Relaxed structures: Fm-3m Ag(111) on C2/c Ba2ZnO3(010)

10 cells of Ag(111) on 1 of Ba2ZnO3(010), with [01-1] along [100]; the film is strained by +3.2% and −2.4% in the plane and −0.1% along its normal. The learned potential PET-MAD placed the film on the substrate, for up to three pairs of terminations. DFT then relaxed up to 6 Å on each side of the interface, with the rest of the substrate held and the rest of the film rigid, and the same atoms of each slab alone.

The interface (50 Ag, 32 Ba, 48 O and 16 Zn atoms), relaxed in r2SCAN+rVV10:
146
Lattice="5.8028 0 0 0.759 12.5339 0 0 0 48" pbc="T T F"
Ba 4.804 8.129 7.187
Ba 2.134 10.672 7.186
O 1.474 7.99 7.506
O 5.465 10.808 7.505
Ba 4.388 0.98 8.145
Ba 1.785 5.284 8.146
O 4.557 5.946 8.35
O 1.618 0.32 8.35
O 5.987 3.131 8.586
O 3.471 9.397 9.311
Zn 1.495 1.993 9.399
O 3.088 3.132 9.43
Zn 4.681 4.274 9.397
Zn 1.825 8.302 9.41
Zn 5.116 10.499 9.411
O 1.907 6.648 10.457
O 0.571 9.403 10.522
O 5.025 12.152 10.459
Ba 4.738 7.176 10.65
Ba 2.203 11.625 10.65
O 1.235 1.633 11.378
O 4.941 4.633 11.376
Ba 4.396 1.945 11.704
Ba 1.786 4.323 11.704
Ba 1.842 8.181 12.769
Ba 5.099 10.62 12.769
O 4.442 7.933 13.156
O 2.5 10.868 13.156
Ba 1.459 0.943 13.918
Ba 4.723 5.324 13.918
O 4.507 0.431 13.976
O 3.091 3.134 14.018
O 1.676 5.836 13.976
Zn 4.353 2.047 15.117
O 0.19 3.134 15.127
Zn 1.829 4.22 15.117
Zn 4.733 8.314 15.072
O 0.569 9.4 15.062
Zn 2.209 10.487 15.072
O 4.886 6.698 16.213
O 3.471 9.4 16.171
O 2.055 12.103 16.213
Ba 1.839 7.21 16.271
Ba 5.103 11.591 16.271
O 4.062 1.666 17.033
O 2.12 4.601 17.033
Ba 1.462 1.914 17.42
Ba 4.72 4.353 17.42
Ba 4.743 8.181 18.433
Ba 2.198 10.62 18.433
O 1.54 7.933 18.82
O 5.401 10.868 18.82
O 1.605 0.431 19.64
Ba 4.361 0.943 19.582
Ba 1.822 5.324 19.582
O 4.577 5.836 19.64
O 0.19 3.134 19.682
Zn 1.831 8.314 20.736
O 3.471 9.4 20.726
Zn 5.11 10.487 20.736
Zn 1.452 2.047 20.781
O 3.091 3.134 20.791
Zn 4.731 4.22 20.781
O 0.569 9.4 21.835
O 1.985 6.698 21.877
Ba 4.74 7.21 21.935
Ba 2.201 11.591 21.935
O 4.957 12.103 21.877
O 1.161 1.666 22.697
O 5.022 4.601 22.697
Ba 4.364 1.914 23.084
Ba 1.818 4.353 23.084
Ba 1.866 8.204 24.159
Ba 5.077 10.591 24.157
O 4.515 7.904 24.45
O 2.434 10.889 24.451
Ba 1.478 0.889 25.194
Ba 4.71 5.362 25.198
O 4.41 0.371 25.445
O 1.772 5.876 25.414
O 3.094 3.113 25.475
Zn 4.773 8.269 26.415
O 6.369 9.406 26.386
Zn 2.173 10.526 26.421
Zn 4.375 1.993 26.51
O 5.989 3.131 26.49
Zn 1.824 4.263 26.497
O 3.464 9.386 27.263
O 4.928 6.635 27.456
O 2.049 12.167 27.458
Ba 1.857 7.306 27.799
Ba 5.087 11.463 27.796
O 2.116 4.548 28.447
O 4.143 1.685 28.508
Ba 1.462 1.832 28.53
Ba 4.718 4.466 28.555
Ag 4.099 1.622 30.883
Ag 2.348 4.23 31.153
Ag 2.181 9.185 31.33
Ag 5.08 9.2 31.326
Ag 0.819 6.696 31.387
Ag 3.741 6.705 31.387
Ag 3.498 11.699 31.359
Ag 6.427 11.675 31.351
Ag 1.127 1.654 31.587
Ag 5.3 4.124 31.596
Ag 4.234 0.052 33.633
Ag 2.728 2.545 33.619
Ag 1.074 5.022 33.717
Ag 3.904 5.07 33.736
Ag 5.247 7.547 33.719
Ag 2.339 7.559 33.71
Ag 0.765 10.041 33.701
Ag 3.683 10.046 33.698
Ag 5.545 2.5 33.796
Ag 2.111 12.514 33.758
Ag 2.794 0.848 36.046
Ag 5.696 0.848 36.046
Ag 1.205 3.355 36.046
Ag 4.107 3.355 36.046
Ag 2.518 5.862 36.046
Ag 5.419 5.862 36.046
Ag 0.929 8.369 36.046
Ag 3.83 8.369 36.046
Ag 2.241 10.875 36.046
Ag 5.143 10.875 36.046
Ag 1.363 1.692 38.378
Ag 4.265 1.692 38.378
Ag 2.676 4.198 38.378
Ag 5.577 4.198 38.378
Ag 1.087 6.705 38.378
Ag 3.988 6.705 38.378
Ag 2.399 9.212 38.378
Ag 5.3 9.212 38.378
Ag 0.81 11.719 38.378
Ag 3.711 11.719 38.378
Ag 1.514 0.022 40.73
Ag 4.416 0.022 40.73
Ag 2.826 2.528 40.73
Ag 5.728 2.528 40.73
Ag 1.237 5.035 40.73
Ag 4.139 5.035 40.73
Ag 2.55 7.542 40.73
Ag 5.451 7.542 40.73
Ag 0.961 10.049 40.73
Ag 3.862 10.049 40.73

The slab of C2/c Ba2ZnO3(010) alone (32 Ba, 48 O and 16 Zn atoms), relaxed in r2SCAN+rVV10:
96
Lattice="5.8028 0 0 0.759 12.5339 0 0 0 34.56" pbc="T T F"
Ba 4.804 8.129 6.541
Ba 2.134 10.672 6.54
O 1.474 7.99 6.859
O 5.465 10.808 6.859
Ba 4.388 0.98 7.499
Ba 1.785 5.284 7.5
O 1.618 0.32 7.704
O 4.557 5.946 7.704
O 5.987 3.131 7.94
O 3.471 9.397 8.665
Zn 1.495 1.993 8.752
O 3.088 3.132 8.784
Zn 4.681 4.274 8.751
Zn 1.825 8.302 8.764
Zn 5.116 10.499 8.765
O 1.907 6.648 9.811
O 5.025 12.152 9.812
O 0.571 9.403 9.876
Ba 4.738 7.176 10.004
Ba 2.203 11.625 10.004
O 1.235 1.633 10.731
O 4.941 4.633 10.73
Ba 4.396 1.945 11.057
Ba 1.786 4.323 11.058
Ba 1.842 8.181 12.123
Ba 5.099 10.62 12.123
O 4.442 7.933 12.509
O 2.5 10.868 12.509
O 4.507 0.431 13.33
Ba 1.459 0.943 13.271
Ba 4.723 5.324 13.271
O 1.676 5.836 13.33
O 3.091 3.134 13.371
Zn 4.733 8.314 14.425
O 0.569 9.4 14.415
Zn 2.209 10.487 14.425
Zn 4.353 2.047 14.471
O 0.19 3.134 14.481
Zn 1.829 4.22 14.471
O 3.471 9.4 15.525
O 4.886 6.698 15.566
Ba 1.839 7.21 15.625
Ba 5.103 11.591 15.625
O 2.055 12.103 15.566
O 4.062 1.666 16.387
O 2.12 4.601 16.387
Ba 1.462 1.914 16.773
Ba 4.72 4.353 16.773
Ba 4.743 8.181 17.787
Ba 2.198 10.62 17.787
O 1.54 7.933 18.173
O 5.401 10.868 18.173
Ba 4.361 0.943 18.935
Ba 1.822 5.324 18.935
O 1.605 0.431 18.994
O 0.19 3.134 19.035
O 4.577 5.836 18.994
Zn 1.452 2.047 20.135
O 3.091 3.134 20.145
Zn 4.731 4.22 20.135
Zn 1.831 8.314 20.09
O 3.471 9.4 20.079
Zn 5.11 10.487 20.09
O 1.985 6.698 21.231
O 0.569 9.4 21.189
O 4.957 12.103 21.231
Ba 4.74 7.21 21.289
Ba 2.201 11.591 21.289
O 1.161 1.666 22.051
O 5.022 4.601 22.051
Ba 4.364 1.914 22.438
Ba 1.818 4.353 22.438
Ba 1.867 8.218 23.487
Ba 5.074 10.582 23.487
O 4.498 7.899 23.826
O 2.441 10.901 23.826
Ba 1.462 0.906 24.56
Ba 4.723 5.361 24.56
O 4.431 0.381 24.747
O 3.092 3.134 24.713
O 1.745 5.885 24.747
O 6.371 9.399 25.737
Zn 4.35 2.03 25.81
Zn 1.832 4.235 25.81
Zn 4.767 8.267 25.801
Zn 2.171 10.533 25.8
O 0.191 3.13 25.916
O 3.469 9.4 26.657
O 4.901 6.596 26.859
O 2.037 12.203 26.858
Ba 1.866 7.245 27.023
Ba 5.07 11.554 27.022
O 4.016 1.721 27.726
O 2.164 4.545 27.726
Ba 1.524 1.864 27.99
Ba 4.653 4.4 27.991

The strained slab of Fm-3m Ag(111) alone (50 Ag atoms), relaxed in r2SCAN+rVV10:
50
Lattice="5.8028 0 0 0.759 12.5339 0 0 0 22.4" pbc="T T F"
Ag 1.173 1.676 6.525
Ag 4.075 1.674 6.516
Ag 2.477 4.182 6.521
Ag 5.378 4.184 6.513
Ag 0.892 6.687 6.518
Ag 3.794 6.691 6.515
Ag 2.205 9.195 6.517
Ag 5.109 9.197 6.514
Ag 3.518 11.702 6.518
Ag 6.424 11.703 6.516
Ag 1.326 0.007 8.871
Ag 4.228 0.004 8.867
Ag 2.638 2.512 8.867
Ag 5.538 2.513 8.868
Ag 1.049 5.02 8.872
Ag 3.952 5.02 8.866
Ag 2.358 7.528 8.87
Ag 5.261 7.528 8.866
Ag 0.771 10.035 8.868
Ag 3.674 10.031 8.868
Ag 2.799 0.849 11.204
Ag 5.7 0.849 11.204
Ag 1.21 3.356 11.204
Ag 4.111 3.356 11.204
Ag 2.522 5.862 11.204
Ag 5.424 5.862 11.204
Ag 0.933 8.369 11.204
Ag 3.835 8.369 11.204
Ag 2.246 10.876 11.204
Ag 5.147 10.876 11.204
Ag 1.368 1.692 13.536
Ag 4.269 1.692 13.536
Ag 2.68 4.199 13.536
Ag 5.582 4.199 13.536
Ag 1.091 6.706 13.536
Ag 3.993 6.706 13.536
Ag 2.404 9.213 13.536
Ag 5.305 9.213 13.536
Ag 0.814 11.719 13.536
Ag 3.716 11.719 13.536
Ag 1.519 0.022 15.887
Ag 4.42 0.022 15.887
Ag 2.831 2.529 15.887
Ag 5.732 2.529 15.887
Ag 1.242 5.036 15.887
Ag 4.143 5.036 15.887
Ag 2.554 7.542 15.887
Ag 5.456 7.542 15.887
Ag 0.965 10.049 15.887
Ag 3.867 10.049 15.887
